Relaxed crystal structures

Na2BeSnSe4 (C2), relaxed in r2SCAN+rVV10:
{"group": "C2", "cell": {"a": 9.042, "b": 9.107, "c": 6.645, "beta": 132.79}, "sites": [["Na", "2a", 0, 0, 0], ["Na", "2b", 0, 0.7686, 0.5], ["Be", "2a", 0, 0.5479, 0], ["Sn", "2b", 0, 0.2962, 0.5], ["Se", "4c", 0.1916, 0.4462, 0.4185], ["Se", "4c", 0.2396, 0.6628, 0.0471]]}

NaNbSe2 (P-6m2), relaxed in r2SCAN+rVV10:
{"group": "P-6m2", "cell": {"a": 3.544, "c": 7.463}, "sites": [["Nb", "1a", 0, 0, 0], ["Se", "2h", "1/3", "2/3", 0.2204], ["Na", "1f", "2/3", "1/3", 0.5]]}

NaBSe2 (I-4), relaxed in r2SCAN+rVV10:
{"group": "I-4", "cell": {"a": 7.524, "c": 14.721}, "sites": [["Na", "2b", 0, 0, 0.5], ["Na", "8g", 0.2265, 0.6777, 0.1617], ["B", "8g", 0.2026, 0.0773, 0.0782], ["B", "2d", 0.5, 0, 0.25], ["Se", "8g", 0.38, 0.193, 0.1685], ["Se", "8g", 0.2978, 0.8689, -0.0042], ["Se", "4e", 0, 0, 0.1617]]}

NaAlSe2 (I-4), no spin, relaxed in r2SCAN+rVV10:
{"group": "I-4", "cell": {"a": 7.929, "c": 17.023}, "sites": [["Na", "2b", 0, 0, 0.5], ["Na", "8g", 0.2393, 0.7033, 0.1638], ["Al", "8g", 0.2208, 0.0912, 0.0758], ["Al", "2d", 0.5, 0, 0.25], ["Se", "8g", 0.393, 0.2304, 0.1732], ["Se", "8g", 0.3234, 0.8463, 0.0059], ["Se", "4e", 0, 0, 0.1598]]}

NaScTeSe (P3m1), relaxed in r2SCAN+rVV10:
{"group": "P3m1", "cell": {"a": 4.045, "c": 14.453}, "sites": [["Na", "1c", "2/3", "1/3", 0], ["Se", "1a", 0, 0, 0.1294], ["Sc", "1b", "1/3", "2/3", 0.2286], ["Te", "1c", "2/3", "1/3", 0.3491], ["Na", "1a", 0, 0, 0.4994], ["Te", "1c", "2/3", "1/3", 0.6508], ["Sc", "1a", 0, 0, 0.7717], ["Se", "1b", "1/3", "2/3", 0.8707]]}

NaYTeSe (P3m1), relaxed in r2SCAN+rVV10:
{"group": "P3m1", "cell": {"a": 4.236, "c": 14.586}, "sites": [["Na", "1c", "2/3", "1/3", 0], ["Se", "1a", 0, 0, 0.1241], ["Y", "1b", "1/3", "2/3", 0.2291], ["Te", "1c", "2/3", "1/3", 0.355], ["Na", "1a", 0, 0, 0.4982], ["Te", "1c", "2/3", "1/3", 0.645], ["Y", "1a", 0, 0, 0.7715], ["Se", "1b", "1/3", "2/3", 0.8766]]}

NaCuSe (P4/nmm), relaxed in r2SCAN+rVV10:
{"group": "P4/nmm", "origin": 2, "cell": {"a": 4.026, "c": 6.793}, "sites": [["Cu", "2a", 0.75, 0.25, 0], ["Se", "2c", 0.25, 0.25, 0.2243], ["Na", "2c", 0.25, 0.25, 0.661]]}

Na2Ca4Te2Se3 (P-3m1), relaxed in r2SCAN+rVV10:
{"group": "P-3m1", "cell": {"a": 4.418, "c": 18.123}, "sites": [["Se", "1a", 0, 0, 0], ["Ca", "2d", "1/3", "2/3", 0.0901], ["Se", "2d", "1/3", "2/3", 0.8197], ["Ca", "2c", 0, 0, 0.2703], ["Te", "2d", "1/3", "2/3", 0.3721], ["Na", "2d", "1/3", "2/3", 0.5518]]}

NaBiTeSe (P3m1), no spin, relaxed in r2SCAN+rVV10:
{"group": "P3m1", "cell": {"a": 4.297, "c": 14.765}, "sites": [["Na", "1c", "2/3", "1/3", 0], ["Se", "1a", 0, 0, 0.1196], ["Bi", "1b", "1/3", "2/3", 0.2295], ["Te", "1c", "2/3", "1/3", 0.3575], ["Na", "1a", 0, 0, 0.4988], ["Te", "1c", "2/3", "1/3", 0.6425], ["Bi", "1a", 0, 0, 0.7709], ["Se", "1b", "1/3", "2/3", 0.8812]]}

Na3Y3Po2Se4 (R3m), relaxed in r2SCAN+rVV10:
{"group": "R3m", "cell": {"a": 4.225, "c": 64.92}, "sites": [["Y", "3a", 0, 0, 0], ["Y", "3a", 0, 0, 0.7699], ["Y", "3a", 0, 0, 0.2302], ["Na", "3a", 0, 0, 0.3851], ["Na", "3a", 0, 0, 0.1664], ["Na", "3a", 0, 0, 0.6148], ["Po", "3a", 0, 0, 0.4666], ["Po", "3a", 0, 0, 0.5334], ["Se", "3a", 0, 0, 0.6906], ["Se", "3a", 0, 0, 0.0797], ["Se", "3a", 0, 0, 0.9203], ["Se", "3a", 0, 0, 0.3094]]}

Na2Y2PoSe3 (R3m), relaxed in r2SCAN+rVV10:
{"group": "R3m", "cell": {"a": 4.196, "c": 85.52}, "sites": [["Na", "3a", 0, 0, 0], ["Na", "3a", 0, 0, 0.4124], ["Na", "3a", 0, 0, 0.5876], ["Na", "3a", 0, 0, 0.8332], ["Y", "3a", 0, 0, 0.7062], ["Y", "3a", 0, 0, 0.2938], ["Y", "3a", 0, 0, 0.1183], ["Y", "3a", 0, 0, 0.8817], ["Po", "3a", 0, 0, 0.4746], ["Po", "3a", 0, 0, 0.5254], ["Se", "3a", 0, 0, 0.3546], ["Se", "3a", 0, 0, 0.6455], ["Se", "3a", 0, 0, 0.0579], ["Se", "3a", 0, 0, 0.9421], ["Se", "3a", 0, 0, 0.767], ["Se", "3a", 0, 0, 0.233]]}
